Relaxed structures from a DFT study of these cases:
- a Ga dangling bond (backed by three N) with added OH near the interface of Al2O3 on Al0.25Ga0.75N(0001)
- a Ga dangling bond (backed by three N) near the interface of Al2O3 on Al0.25Ga0.75N(0001)

They can include metastable forms and reference structures, such as a clean host or a free molecule. Learned potentials proposed many of the starting structures, and made any amorphous part.

A periodic cell (Al71Ga56H4N75O80), relaxed in HSE06:
286
Lattice="11.4785 0 0 -0.4415 11.47 0 -0.3357 -0.4538 23.5157" pbc="T T T"
N 3.489 0.893 0.022
N 5.573 3.185 0.051
N 2.527 4.006 0.123
N 10.945 4.8 0.119
N 7.838 5.5 0.075
N 0.798 10.097 0.07
N 0.353 1.689 0.206
N 8.72 2.402 0.157
N 4.706 6.295 0.213
N 6.916 8.597 0.192
N 6.531 0.168 0.323
N 1.729 7.088 0.285
N 10.036 7.849 0.329
N 3.94 9.332 0.259
N 9.111 10.926 0.334
Al 5.171 1.465 0.731
Ga 2.18 2.187 0.724
Ga 7.344 3.724 0.688
Ga 10.471 3.012 0.753
Ga 4.316 4.469 0.77
Ga 1.217 5.26 0.804
Ga 9.566 6.005 0.808
Ga 6.533 6.768 0.783
Ga 2.562 10.631 0.761
Ga 10.953 11.347 0.811
Al 8.279 0.724 0.883
Al 3.481 7.578 0.852
Ga 0.35 8.359 0.854
Ga 8.662 9.098 0.901
Al 5.659 9.841 0.863
N 5.164 1.402 2.677
N 2.146 2.179 2.701
N 10.508 2.98 2.708
N 7.391 3.735 2.691
N 4.307 4.5 2.73
N 6.514 6.809 2.739
N 3.39 7.57 2.738
N 2.544 10.679 2.723
N 8.234 0.692 2.763
N 1.232 5.313 2.758
N 9.605 6.024 2.764
N 0.385 8.317 2.796
N 8.717 9.1 2.818
N 5.652 9.901 2.75
N 10.941 11.38 2.754
Al 6.495 0.193 3.338
Al 3.435 0.941 3.335
Ga 5.63 3.204 3.316
Ga 2.541 3.986 3.343
Ga 3.859 9.376 3.346
Ga 0.359 1.708 3.351
Ga 8.727 2.486 3.351
Ga 10.943 4.758 3.376
Ga 7.824 5.514 3.353
Ga 4.744 6.293 3.352
Al 1.674 7.054 3.374
Ga 10.062 7.816 3.381
Ga 6.945 8.588 3.403
Ga 0.802 10.126 3.397
Ga 9.156 10.9 3.392
N 6.515 0.193 5.243
N 3.397 0.91 5.254
N 0.307 1.735 5.309
N 8.776 2.49 5.314
N 5.635 3.228 5.275
N 2.536 3.99 5.297
N 10.921 4.722 5.336
N 7.805 5.561 5.307
N 4.787 6.329 5.31
N 1.658 7.049 5.274
N 10.03 7.852 5.333
N 3.832 9.401 5.298
N 0.82 10.14 5.343
N 9.165 10.854 5.348
N 6.981 8.577 5.354
Ga 8.279 0.696 5.922
Ga 5.166 1.445 5.894
Ga 2.091 2.206 5.942
Al 10.502 2.974 5.936
Ga 7.404 3.752 5.904
Ga 4.312 4.521 5.888
Ga 1.217 5.268 5.946
Ga 9.598 6.04 5.917
Al 6.522 6.821 5.905
Ga 3.422 7.596 5.913
Ga 0.342 8.341 5.935
Al 8.728 9.098 5.925
Ga 5.624 9.88 5.906
Al 2.545 10.646 5.923
Ga 11.386 -0.066 5.955
N 5.149 1.466 7.847
N 10.501 2.927 7.844
N 4.263 4.514 7.829
N 6.526 6.828 7.793
N 8.746 9.113 7.822
N 2.562 10.625 7.826
N -0.059 -0.034 7.915
N 8.28 0.729 7.895
N 2.053 2.244 7.92
N 7.424 3.728 7.852
N 1.248 5.245 7.922
N 9.614 6.03 7.859
N 3.427 7.641 7.867
N 0.344 8.334 7.885
N 5.577 9.892 7.856
Al 8.746 2.498 8.426
Ga 5.621 3.256 8.436
Ga 4.752 6.316 8.411
Ga 6.954 8.635 8.434
Ga 6.479 0.206 8.478
Ga 3.387 0.941 8.511
Al 0.325 1.709 8.538
Al 2.566 3.987 8.475
Ga 10.906 4.739 8.499
Ga 7.833 5.546 8.459
Ga 1.675 7.071 8.505
Ga 10.055 7.81 8.5
Al 3.85 9.395 8.468
Ga 0.806 10.112 8.538
Ga 9.201 10.894 8.478
N 8.774 2.539 10.304
N 4.764 6.299 10.331
N 5.596 3.291 10.37
N 2.644 3.997 10.384
N 7.804 5.568 10.403
N 10.057 7.787 10.448
N 6.932 8.723 10.369
N 3.851 9.436 10.367
N 9.21 10.902 10.441
N 6.455 0.227 10.456
N 3.364 0.911 10.482
N 0.297 1.7 10.487
N 10.876 4.724 10.467
N 1.69 7.051 10.479
N 0.843 10.067 10.505
Ga 8.282 0.744 10.832
Ga 7.389 3.76 10.936
Ga 1.232 5.22 10.891
Ga 5.115 1.542 11.034
Al 10.461 2.96 11.049
Al 4.372 4.581 10.981
Ga 6.499 6.889 10.96
Ga 3.492 7.616 10.971
Ga 8.74 9.12 10.998
Al 5.587 9.926 10.993
Ga 2.077 2.25 11.072
Ga 0.336 8.275 11.146
Al 2.549 10.621 11.116
Ga -0.06 -0.156 11.193
Ga 9.535 6.03 11.155
O 8.44 1.074 12.634
O 4.707 4.772 12.744
O 1.168 5.008 12.717
O 6.607 7.377 12.721
O 5.338 9.938 12.737
O 7.307 3.461 12.762
O 3.881 7.499 12.771
O 9.053 9.005 12.829
O 4.74 2.022 12.856
O 10.434 2.996 12.859
O 2.588 10.796 12.911
O 1.875 2.437 12.993
O 9.015 6.15 12.978
O 0.227 7.886 13.046
O -0.247 10.745 13
H 8.577 0.3 13.181
Al 5.688 3.401 13.626
Al 8.167 7.665 13.563
Al 8.733 2.695 13.693
Al 0.498 3.585 13.675
Al 5.324 8.307 13.699
Al 3.982 6.052 13.792
Al 0.827 6.381 13.784
Al 4.16 10.757 13.852
Al 3.322 2.173 13.989
Al 10.573 9.2 13.96
Al 1.134 11.162 14.199
O -0.366 5.333 14.579
O 2.402 6.19 14.647
Al 9.319 5.662 14.74
O 4.137 3.548 14.841
O 6.969 8.563 14.763
O 5.558 0.392 14.86
O 8.733 1.314 14.941
O 5.104 6.783 14.905
O 4.242 9.313 14.868
O 3.112 0.684 14.991
O 8.992 3.917 14.959
O 9.606 7.595 14.973
O 0.451 0.79 15.123
O 6.655 2.882 15.09
O 0.736 9.649 15.126
O 9.455 10.194 15.141
Al 10.202 0.419 15.427
O 0.848 3.347 15.411
Al 7.034 1.093 15.525
O 7.525 5.837 15.495
Al 7.991 9.523 15.882
Al 6.514 7.215 16
Al 7.524 4.114 16.134
Al -0.121 4.736 16.324
Al 4.515 0.747 16.379
Al 2.352 6.351 16.419
O 7.23 10.954 16.486
Al 0.592 1.935 16.602
Al 4.356 3.864 16.582
Al 4.036 9.027 16.558
O 2.516 8.102 16.733
O 9.743 5.659 16.791
O 0.729 6.151 16.85
Al 0.989 9.104 16.775
Al 9.659 7.444 16.89
O 10.424 1.187 16.96
O 7.991 8.124 16.978
O 6.139 1.328 17.1
O 3.813 2.269 17.131
O 5.939 4.418 17.214
O 5.312 7.938 17.219
O 3.265 5.115 17.286
O 10.802 8.772 17.295
O 3.95 10.651 17.315
O -0.196 3.409 17.561
O 8.503 3.682 17.638
Al 7.157 0.276 17.986
Al 9.622 2.376 17.978
O 1.55 1.344 18.051
O 1.559 9.802 18.368
Al 9.08 5.229 18.542
O 8.483 1.111 18.679
Al 3.255 2.228 18.814
O 9.729 7.086 18.838
Al 5.065 7.579 18.942
Al 5.891 4.539 19.03
Al 10.285 9.213 18.968
Al 1.531 -0.091 19.128
O 5.897 10.692 19.133
O 2.107 3.6 19.227
Al 2.929 5.221 19.244
O 8.686 10.011 19.208
Al 4.084 10.557 19.233
O -0.624 10.918 19.215
O 4.652 5.915 19.296
O 3.735 8.721 19.272
Al 0.279 3.367 19.352
O 1.678 6.557 19.351
O 3.413 0.519 19.491
O 10.551 2.077 19.521
O 4.786 3.196 19.529
O 10.637 4.834 19.501
Al 1.936 8.358 19.528
Al 9.855 0.397 19.571
O 7.529 5.099 19.566
Al -0.193 6.565 19.689
Al 7.117 9.587 19.733
O 6.487 8.004 19.815
O 0.107 8.417 19.952
O 1.591 -0.35 21.033
O 6.705 2.001 21.232
O 0.546 3.538 21.23
O 3.043 5.045 21.178
O 3.977 10.519 21.207
O 9.283 0.521 21.297
O 2.035 8.579 21.348
O 3.403 2.206 21.434
Al 5.219 2.861 21.411
O 5.787 4.68 21.433
O 8.924 3.765 21.484
Al 7.582 5.04 21.509
O 10.802 6.285 21.456
O 7.243 9.659 21.501
Al 3.188 0.376 21.555
O 8.01 6.836 21.607
O 4.815 7.554 21.607
O 10.022 9.194 21.632
Al 0.468 9.517 21.634
Al 10.582 4.464 21.715
Al 8.324 2.035 21.774
Al 2.239 3.562 21.752
Al 6.616 7.985 21.762
Al 4.464 5.811 21.861
Al 3.657 8.913 21.908
Al 9.619 7.457 22.018
Al 8.746 10.391 22.031
H 0.01 1.213 22.703
H 6.221 -0.304 22.815
H 1.365 6.659 22.782
